Relaxed point defects in Li2MgGeSe4 (I-4)

Each is one defect in a periodic cell, named by the atoms that it adds and removes. Nearby atoms may have rearranged, and its site needn't be the most stable one. Unless it was free, the lattice is the bulk crystal's, which may come from another functional.

Mg in place of one Li atom (Ge12Li23Mg13Se48, charge +1), relaxed in r2SCAN:
96
Lattice="8.9103 8.9103 5.5356 8.9103 -8.9103 -5.5356 -5.9402 5.9402 -11.0711" pbc="T T T"
Se 4.56 -1.568 -15.158
Li 2.951 0.063 -13.803
Se 4.558 -4.378 -12.494
Se -1.363 1.56 -12.505
Se 4.586 1.581 -12.481
Li -0.002 0.001 -11.064
Li 5.933 0.002 -11.059
Mg 8.872 2.944 -11.098
Mg 2.969 2.97 -11.059
Mg -5.939 5.938 -11.07
Li 5.923 5.929 -11.071
Se -1.574 4.587 -9.66
Se 7.513 7.29 -9.661
Se 7.513 -4.598 -9.642
Se 4.366 -1.358 -9.646
Se 1.576 1.351 -9.65
Se 7.508 1.359 -9.641
Se 10.291 4.537 -9.623
Se 4.361 4.58 -9.642
Se 1.576 7.305 -9.636
Li 5.938 -2.962 -8.3
Ge 2.97 -0.001 -8.3
Ge 8.908 -0.004 -8.303
Li 11.899 2.904 -8.269
Li 0.012 2.962 -8.306
Li 5.927 2.968 -8.301
Ge -2.961 5.901 -8.279
Ge 2.969 5.939 -8.297
Ge 8.898 5.976 -8.279
Li 0.002 8.898 -8.296
Li 5.926 8.903 -8.302
Se 7.507 -7.322 -6.982
Se 1.61 -1.401 -6.96
Se 7.549 -1.398 -6.962
Se 4.326 1.392 -6.954
Se 10.262 1.387 -6.95
Se 1.606 4.542 -6.958
Se 7.564 4.547 -6.964
Se -1.629 7.323 -6.955
Se 4.336 7.327 -6.957
Se 10.291 7.346 -6.961
Se 1.621 10.484 -6.94
Mg 5.916 -5.903 -5.504
Li 2.973 -2.967 -5.544
Li 8.903 -2.958 -5.532
Mg 5.943 0.001 -5.54
Mg 11.878 -0.007 -5.538
Li 2.972 2.968 -5.542
Li 8.911 2.964 -5.528
Mg 0.003 5.932 -5.535
Mg 5.936 5.934 -5.527
Mg 11.876 5.939 -5.506
Li 2.98 8.889 -5.53
Mg 5.969 11.834 -5.503
Se 7.339 -4.319 -4.104
Se 4.552 -1.62 -4.121
Se 10.482 -1.612 -4.112
Se 1.404 1.587 -4.109
Se 7.335 1.609 -4.112
Se 13.264 1.616 -4.121
Se 4.541 4.322 -4.113
Se 10.477 4.324 -4.106
Se 1.387 7.548 -4.118
Se 7.334 7.545 -4.114
Se 4.542 10.253 -4.105
Ge 5.938 -2.963 -2.756
Ge 11.872 -2.973 -2.772
Li 3.033 0.014 -2.798
Li 8.909 0.002 -2.763
Li 14.785 -0.019 -2.8
Ge 0.036 2.98 -2.792
Ge 5.945 2.972 -2.772
Ge 11.874 2.967 -2.762
Li 2.977 5.946 -2.777
Li 8.905 5.936 -2.763
Ge 5.947 8.898 -2.761
Se 7.302 -1.577 -1.416
Se 13.229 -1.573 -1.427
Se 4.592 1.569 -1.424
Se 10.522 1.574 -1.412
Se 1.354 4.367 -1.413
Se 7.297 4.362 -1.417
Se 13.242 4.369 -1.429
Se 4.582 7.512 -1.42
Se 7.299 10.309 -1.428
Li 5.959 0.009 0.001
Mg 3.011 2.996 -0.03
Mg 8.904 2.966 0
Li 5.936 5.936 -0.001
Mg 8.909 8.908 -0.026
Li 5.936 11.867 -0.003
Se 4.374 4.575 1.438
Se 10.298 4.596 1.427
Se 7.505 7.319 1.43
Ge 8.876 5.93 2.749
Se 10.319 7.318 4.094

Ge in place of one Mg atom (Ge13Li24Mg11Se48, charge +2), relaxed in r2SCAN:
96
Lattice="8.9103 8.9103 5.5356 8.9103 -8.9103 -5.5356 -5.9402 5.9402 -11.0711" pbc="T T T"
Se 4.506 -1.532 -15.189
Li 3.077 0.122 -13.805
Se 4.484 -4.25 -12.428
Se -1.333 1.593 -12.447
Se 4.611 1.625 -12.431
Ge 2.977 -2.968 -11.068
Li 5.968 0.03 -11.094
Mg 8.915 2.957 -11.098
Mg 3.003 3.052 -11.052
Li -0.013 0.014 -11.021
Li -0.04 5.954 -11.009
Se 7.57 -4.59 -9.699
Se 4.282 -1.469 -9.72
Se 1.578 1.383 -9.685
Se 10.355 4.549 -9.651
Se 4.422 4.658 -9.663
Se 1.591 7.324 -9.668
Se 7.526 1.353 -9.642
Se -1.668 4.592 -9.556
Se 7.626 7.353 -9.551
Li 5.941 2.986 -8.355
Li 6.052 -3.066 -8.325
Ge 2.855 0 -8.296
Ge 8.907 -0.036 -8.313
Li 11.783 2.88 -8.277
Li 0.004 2.989 -8.273
Ge 8.92 5.827 -8.316
Ge 3 5.987 -8.32
Ge -2.969 6.099 -8.317
Li 0.045 8.946 -8.312
Li 5.946 8.95 -8.246
Se 4.365 1.296 -7.058
Se 7.575 -7.328 -6.991
Se 1.582 -1.432 -6.954
Se 7.529 -1.438 -6.99
Se 1.661 4.548 -7.004
Se 4.34 7.372 -6.955
Se 1.643 10.495 -6.955
Se 10.242 1.348 -6.926
Se 7.555 4.537 -6.922
Se 10.383 7.247 -6.882
Se -1.587 7.368 -6.926
Li 3.003 2.93 -5.601
Li 8.907 2.944 -5.559
Mg 0.07 5.928 -5.562
Mg 6.035 -5.927 -5.52
Li 2.99 -2.966 -5.503
Li 8.914 -2.97 -5.524
Mg -0.009 0.014 -5.512
Mg 5.965 -0.036 -5.528
Mg 11.87 -0.046 -5.527
Li -2.935 2.973 -5.509
Mg 5.902 5.953 -5.527
Li 2.993 8.94 -5.518
Mg 5.911 11.887 -5.529
Se 13.309 1.606 -4.156
Se 10.601 4.436 -4.17
Se 4.564 -1.615 -4.096
Se 10.481 -1.611 -4.076
Se 1.439 1.598 -4.128
Se 7.342 1.61 -4.121
Se 4.535 4.298 -4.142
Se 1.416 7.557 -4.13
Se 7.295 7.583 -4.133
Se 4.523 10.317 -4.057
Se 7.368 -4.327 -4.045
Li 2.999 0.009 -2.755
Li 8.896 -0.002 -2.759
Li 14.902 -0.018 -2.784
Ge 0.044 2.964 -2.793
Ge 5.94 2.969 -2.78
Ge 12.034 2.971 -2.751
Li 2.985 5.935 -2.781
Li 8.815 6.038 -2.774
Ge 5.954 -2.949 -2.729
Ge 11.909 -2.937 -2.739
Ge 5.918 8.926 -2.744
Se 10.536 1.68 -1.495
Se 7.331 4.376 -1.477
Se 7.275 -1.537 -1.369
Se 13.272 -1.522 -1.413
Se 4.592 1.591 -1.409
Se 1.36 4.374 -1.432
Se 13.314 4.4 -1.405
Se 4.594 7.503 -1.405
Se 7.298 10.319 -1.42
Li 0.014 0.014 -0.031
Li 11.933 0.098 -0.003
Mg 2.993 3.023 -0.017
Mg 8.916 3.021 0.006
Li 5.965 5.916 -0.004
Se 10.334 4.587 1.437
Se 7.532 7.285 1.41
Se 4.376 4.601 1.453
Ge 8.931 5.951 2.769
Se 10.285 7.354 4.107

Li in place of one Mg atom (Ge12Li25Mg11Se48, charge -1), relaxed in r2SCAN:
96
Lattice="8.9103 8.9103 5.5356 8.9103 -8.9103 -5.5356 -5.9402 5.9402 -11.0711" pbc="T T T"
Se 4.552 -1.616 -15.183
Li 2.944 -0.063 -13.794
Se 4.572 -4.325 -12.463
Se -1.366 1.576 -12.492
Se 4.582 1.569 -12.492
Li 0.029 -0.01 -11.091
Li 5.923 -0.033 -11.05
Mg -2.965 2.977 -11.058
Mg 2.962 2.953 -11.064
Mg 8.911 2.983 -11.053
Li 5.937 5.935 -11.071
Li 11.876 5.94 -11.058
Se 7.51 -4.587 -9.653
Se 4.322 -1.366 -9.682
Se 7.515 1.354 -9.655
Se -1.562 4.582 -9.658
Se 7.502 7.294 -9.659
Se 1.569 1.37 -9.631
Se 4.358 4.577 -9.647
Se 10.293 4.589 -9.646
Se 1.579 7.307 -9.647
Li 5.879 -2.949 -8.35
Ge 3.004 -0.015 -8.326
Ge 8.906 0 -8.299
Li -0.005 2.972 -8.3
Li 5.939 2.964 -8.299
Li 11.902 3.028 -8.259
Ge -2.987 5.906 -8.28
Ge 2.97 5.942 -8.301
Ge 8.924 5.976 -8.275
Li -0.008 8.911 -8.304
Li 5.945 8.904 -8.311
Se 7.55 -7.337 -6.956
Se 1.619 -1.389 -6.959
Se 7.543 -1.403 -6.966
Se 10.257 1.394 -6.953
Se 7.538 4.541 -6.972
Se -1.605 7.342 -6.973
Se 4.329 7.335 -6.952
Se 1.602 10.49 -6.957
Se 4.327 1.406 -6.945
Se 1.61 4.554 -6.949
Se 10.273 7.297 -6.922
Mg 0.01 -0.006 -5.553
Mg 5.933 0 -5.55
Li 14.812 2.984 -5.554
Li 8.898 -2.979 -5.537
Mg 11.882 0.015 -5.53
Li 2.97 2.971 -5.531
Li 8.919 3.001 -5.512
Mg 5.958 5.936 -5.54
Li 11.878 5.94 -5.536
Mg -0.02 5.95 -5.541
Li 2.967 8.917 -5.53
Se 7.335 -4.346 -4.105
Se 4.55 -1.619 -4.116
Se 10.484 -1.617 -4.124
Se 1.389 1.608 -4.113
Se 7.331 1.604 -4.119
Se 13.273 1.6 -4.097
Se 4.545 4.338 -4.11
Se 10.519 4.338 -4.145
Se 1.391 7.549 -4.115
Se 7.336 7.56 -4.113
Se 4.539 10.278 -4.104
Ge 5.943 -2.979 -2.768
Ge 11.872 -2.976 -2.767
Li 2.973 -0.004 -2.772
Li 8.915 0.001 -2.771
Li 14.841 0.002 -2.765
Ge -0.008 2.97 -2.77
Ge 5.943 2.97 -2.774
Ge 11.842 2.989 -2.792
Li 2.966 5.943 -2.765
Li 8.965 5.913 -2.806
Ge 5.94 8.912 -2.768
Se 7.307 -1.581 -1.429
Se 13.235 -1.584 -1.424
Se 4.585 1.577 -1.425
Se 10.52 1.559 -1.417
Se 1.36 4.36 -1.423
Se 7.303 4.366 -1.429
Se 13.235 4.353 -1.426
Se 4.576 7.518 -1.419
Se 7.292 10.304 -1.413
Li 5.948 -0.003 -0.003
Mg 2.962 2.955 0.008
Mg 8.92 2.962 -0.016
Mg 14.831 2.966 0
Li 5.941 5.941 -0.004
Li 11.88 5.934 -0.014
Se 4.36 4.582 1.413
Se 10.3 4.578 1.423
Se 7.516 7.305 1.424
Ge 8.908 5.94 2.768
Se 10.268 7.335 4.113
